Relaxed surfaces of Ti3O7H2 (Cm)

Miller indices refer to the conventional cell with roughly a = 16.1 Å, b = 3.7 Å, c = 9.2 Å, beta = 101.4°. A slab's termination, or an adsorbate's site, needn't be the most stable one. Unless it was free, the lattice is the bulk crystal's, which may come from another functional.

A (100) slab (8 H, 28 O and 12 Ti atoms), relaxed in r2SCAN with the first 24 atoms held:
48
Lattice="3.7384 0 0 0 9.2249 0 0 0 31.1577" pbc="T T F"
Ti 0 2.592 11.695
O 0 6.933 11.79
O 1.869 2.319 12.177
Ti 1.869 6.649 12.274
O 0 0.553 12.623
Ti 1.869 0.356 13.127
O 1.869 5.172 13.238
O 0 3.277 13.565
O 1.869 7.91 13.74
Ti 1.869 3.499 14.019
O 1.869 1.465 14.679
H 1.869 7.204 15.25
H 1.869 1.068 15.577
O 1.869 4.074 15.759
H 1.869 5.059 15.907
O 1.869 6.733 16.119
H 1.869 3.403 17.092
O 1.869 0.141 17.155
Ti 1.869 7.413 17.79
O 1.869 2.993 18.031
O 0 7.603 18.3
Ti 1.869 1.155 18.573
O 1.869 5.711 18.657
O 0 1.103 19.141
H 0 5.806 7.45
O 0 5.165 8.166
H 0 1.708 9.216
O 0 7.668 9.271
Ti 0 5.741 9.879
O 0 1.331 10.099
O 1.869 5.92 10.407
O 0 4.016 10.707
Ti 0 8.669 10.665
O 1.869 8.666 11.226
Ti 1.869 4.252 19.608
O 1.869 8.589 19.686
O 0 3.978 20.072
Ti 0 8.313 20.196
O 1.869 2.205 20.521
Ti 0 1.986 21.022
O 0 6.843 21.168
O 1.869 4.943 21.457
O 0 0.34 21.636
Ti 0 5.163 21.921
O 0 3.136 22.562
H 0 2.952 23.503
O 0 5.578 23.691
H 0 6.498 23.97

A (010) slab (24 H, 84 O and 36 Ti atoms), relaxed in r2SCAN:
144
Lattice="9.2249 0 0 3.3132 15.8008 0 0 0 24.0461" pbc="T T F"
H 9.674 4.429 6.803
O 7.985 1.779 6.89
H 7.624 2.716 6.904
O 9.324 5.329 6.915
O 2.883 6.172 7.014
O 5.136 1.198 7.103
O 1.6 2.636 7.051
O 5.752 6.653 7.13
H 5.948 3.995 7.187
O 6.919 4.157 7.164
H 3.607 4.544 7.154
O 4.112 3.718 7.305
O 4.806 9.279 7.28
O 9.365 14.367 7.276
O 2.324 0.284 7.38
Ti 6.67 0.271 7.384
Ti 0.595 1.221 7.412
Ti 4.19 7.56 7.416
O 8.551 7.574 7.4
O 2.134 8.53 7.367
O 12.016 15.29 7.35
Ti 3.489 2.018 7.527
Ti 7.395 5.927 7.503
Ti 10.477 6.854 7.463
O 5.796 11.586 8.933
Ti 5.076 9.919 8.993
H 7.523 11.869 8.955
O 8.501 12.031 8.989
H 5.334 12.445 8.998
Ti 9.062 13.785 9.008
H 9.137 10.628 9.139
O 11.076 13.169 9.138
O 7.394 14.572 9.148
Ti 12.181 14.722 9.086
O 0.538 0.906 9.229
O 3.938 7.873 9.216
Ti 8.252 8.137 9.196
O 6.778 9.023 9.161
Ti 2.118 9.125 9.156
O 9.509 9.682 9.235
O 3.171 10.514 9.163
H 11.444 12.266 9.159
O 4.636 14.122 9.18
Ti 5.912 15.512 9.171
O 10.202 15.795 9.188
O 3.353 1.663 9.294
O 7.525 6.196 9.287
O 10.358 7.082 9.265
O 4.913 9.418 10.994
O 9.285 14.245 10.98
O 11.974 15.201 11.034
O 2.291 0.228 11.08
Ti 6.635 0.308 11.112
Ti 4.231 7.563 11.133
O 8.554 7.641 11.096
O 2.204 8.573 11.065
O 5.171 1.239 11.173
Ti 0.503 1.333 11.156
O 7.894 1.869 11.184
O 1.522 2.747 11.195
H 7.469 2.807 11.244
H 9.809 4.267 11.196
O 9.401 5.163 11.205
O 2.966 6.088 11.225
O 5.709 6.606 11.191
Ti 10.527 6.705 11.221
Ti 3.47 2.094 11.273
O 4.157 3.759 11.341
H 5.807 3.956 11.334
O 6.795 4.098 11.322
H 3.681 4.627 11.31
Ti 7.383 5.833 11.274
O 5.813 11.66 12.705
H 7.463 11.856 12.712
O 8.452 11.999 12.725
H 5.338 12.528 12.737
Ti 5.127 9.994 12.773
H 9.125 10.708 12.803
O 11.057 13.063 12.842
Ti 9.04 13.734 12.772
O 4.622 13.988 12.821
Ti 12.184 14.606 12.825
Ti 8.292 8.209 12.934
O 6.828 9.139 12.873
Ti 2.16 9.233 12.89
O 9.55 9.77 12.862
O 3.179 10.648 12.851
H 11.466 12.168 12.85
O 7.366 14.506 12.855
Ti 5.887 15.464 12.913
O 10.21 15.541 12.95
O 0.548 0.673 12.981
O 10.317 7.301 13.012
O 3.948 8.128 12.966
O 3.256 1.518 13.052
O 7.628 6.345 13.066
O 7.853 1.781 14.811
O 2.194 8.806 14.817
O 5.009 9.564 14.752
O 9.182 14.097 14.759
O 12.015 14.982 14.781
O 5.595 15.773 14.83
Ti 6.595 0.236 14.851
O 5.122 1.122 14.885
Ti 0.462 1.224 14.89
O 1.514 2.613 14.883
H 7.48 2.728 14.907
H 9.788 4.365 14.888
O 9.419 5.268 14.908
O 2.979 6.221 14.866
O 5.737 6.672 14.898
Ti 4.256 7.612 14.876
O 8.545 7.894 14.858
H 3.677 4.545 15.048
Ti 7.406 5.884 15.038
Ti 10.524 6.822 14.96
Ti 3.419 2.019 15.053
O 4.139 3.685 15.113
H 5.866 3.968 15.091
O 6.845 4.13 15.057
Ti 5.146 9.919 16.519
Ti 9.052 13.827 16.543
Ti 2.252 9.122 16.634
Ti 12.134 14.755 16.583
Ti 5.846 15.461 16.631
O 10.208 15.475 16.646
O 0.477 0.63 16.679
O 10.359 7.389 16.696
O 3.981 8.184 16.666
Ti 8.327 8.171 16.662
O 5.769 11.618 16.741
O 3.15 1.379 16.766
O 7.708 6.467 16.77
O 6.792 9.098 16.943
H 7.604 11.895 16.859
O 8.576 12.058 16.882
H 5.263 12.445 16.893
O 7.409 14.554 16.916
O 3.257 10.536 16.995
O 4.539 14.073 17.033
H 9.281 10.616 17.142
O 10.981 13.229 17.131
O 9.642 9.68 17.157
H 11.331 12.33 17.243

A (110) slab (12 H, 42 O and 18 Ti atoms), relaxed in r2SCAN with the first 24 atoms held:
72
Lattice="8.2858 0 0 -1.8443 9.0386 0 0 0 24.5237" pbc="T T F"
O 5.714 2.821 10.988
O 7.061 0.315 11.182
Ti 7.641 2.497 11.419
O 6.684 6.721 11.397
O -0.02 4.132 11.641
Ti -1.089 8.829 11.616
O 1.006 1.547 11.757
Ti 0.39 5.923 11.821
O 0.613 8.045 11.973
H 2.305 2.533 12.105
O 2.164 5.699 12.222
H 1.39 8.608 12.18
O 3.039 3.163 12.305
H 2.502 4.762 12.256
O 4.553 0.785 12.543
H 3.301 6.616 12.529
Ti 4.768 2.822 12.689
O 4.114 7.2 12.745
Ti 6.108 0.067 12.87
O 5.254 4.658 12.889
O 6.815 2.039 13.127
Ti 5.857 6.274 13.105
O 6.334 8.452 13.319
O -0.51 5.967 13.536
O 6.572 2.906 7.36
O 7.866 0.462 7.534
O 0.677 4.322 7.639
O 1.789 1.622 7.729
O 1.27 8.025 7.684
Ti -0.001 2.582 7.792
O -0.859 6.842 7.752
H 2.099 8.51 7.798
Ti -0.512 8.951 7.949
H 3.162 2.662 8.22
Ti 0.82 6.051 8.152
O 2.858 5.808 8.306
H 3.214 4.875 8.373
O 3.827 3.321 8.523
H 3.572 6.426 8.605
O 5.387 0.978 8.914
Ti 5.559 2.933 8.964
O 4.897 7.372 9.126
Ti 6.913 0.157 9.207
O 6.022 4.795 9.246
Ti 6.502 6.438 9.432
O 7.754 2.25 9.502
O -1.048 8.676 9.672
O 0.329 6.076 9.861
O 4.892 2.716 14.641
O 6.165 0.12 14.825
O 5.758 6.518 15.026
Ti 6.91 2.343 15.1
O -0.799 3.98 15.291
Ti 6.391 8.642 15.308
O 0.205 1.37 15.379
Ti -0.363 5.766 15.548
O -0.168 7.879 15.577
H 1.698 2.368 15.909
O 1.371 5.539 16.001
H 0.561 8.402 15.962
O 2.392 3.02 16.112
H 1.757 4.622 16.051
Ti 4.199 2.732 16.311
Ti 5.505 0.039 16.546
O 3.864 0.714 16.58
O 6.055 1.896 16.771
Ti 5.236 6.184 16.754
H 2.583 6.614 16.758
O 4.563 4.468 16.873
O 5.544 8.285 16.919
O 3.39 7.142 16.957
O 6.956 5.883 17.162

A (401) slab (16 H, 56 O and 24 Ti atoms), relaxed in r2SCAN with the first 56 atoms held:
96
Lattice="3.7384 0 0 -1.8692 21.6028 0 0 0 31.012" pbc="T T F"
O 1.869 13.589 11.748
Ti 0 19.318 11.799
O 1.869 7.785 11.974
O 1.869 10.615 11.975
H 1.869 6.15 12.389
O 1.869 2.355 12.56
O 1.869 5.178 12.611
Ti 1.869 15.33 12.744
O 0 21.027 12.703
Ti 1.869 12.077 12.924
O 0 18.296 13.237
Ti 1.869 9.028 13.28
O 0 15.252 13.293
H 1.869 2.314 13.541
O 0 12.236 13.472
O 0 9.393 13.686
H 1.869 5.041 14.097
O 1.869 16.651 14.234
O 1.869 13.772 14.354
H 0 20.922 14.367
O 1.869 10.819 14.618
Ti 0 17.024 14.575
O 1.869 7.762 14.709
Ti 0 13.773 14.895
O 1.869 5.003 15.121
Ti 0 10.732 15.173
O 1.869 2.029 15.349
O 0 20.802 15.347
H 0 19.167 15.762
O 0 15.372 15.934
O 0 18.195 15.985
Ti 1.869 6.744 16.118
O 0 12.441 16.077
Ti 1.869 3.491 16.297
O 0 9.71 16.61
Ti 1.869 0.443 16.654
O 0 6.666 16.667
O 0 3.65 16.846
H 0 15.331 16.915
O 0 0.807 17.059
H 0 18.058 17.471
O 1.869 8.065 17.608
O 1.869 5.186 17.727
H 0 12.336 17.741
Ti 0 8.438 17.949
O 1.869 2.233 17.992
O 0 20.779 18.083
Ti 0 5.187 18.268
Ti 0 2.146 18.546
O 0 18.02 18.495
O 0 12.216 18.721
O 0 15.046 18.723
H 0 10.581 19.136
O 0 6.787 19.307
O 0 9.609 19.358
O 0 3.856 19.45
H 0 0.659 7.39
H 1.869 16.842 7.606
O 0 3.421 7.927
O 0 0.645 8.35
O 1.869 16.496 8.503
O 1.869 19.226 8.607
Ti 0 2.512 9.261
Ti 1.869 20.666 9.512
Ti 1.869 17.612 9.919
O 1.869 2.405 9.963
O 0 20.858 10.062
O 0 17.99 10.317
O 0 3.934 10.836
H 1.869 13.608 10.787
O 0 0.764 11.004
H 1.869 8.046 11.047
O 1.869 19.428 11.222
O 1.869 16.303 11.287
Ti 1.869 0.675 11.45
Ti 1.869 3.812 11.4
Ti 0 19.756 19.507
Ti 0 16.573 19.797
Ti 0 13.642 19.876
O 0 1.117 19.961
O 1.869 19.683 20.025
O 1.869 16.717 20.16
H 0 6.959 20.252
O 1.869 13.583 20.46
O 0 21.073 20.971
O 0 18.146 21.114
O 0 15.165 21.311
Ti 1.869 21.433 21.321
Ti 1.869 18.104 21.727
Ti 1.869 14.949 22.087
O 1.869 19.795 22.659
O 0 0.895 22.78
H 0 1.855 22.765
O 1.869 16.817 22.839
O 1.869 13.933 23.33
H 1.869 19.967 23.604
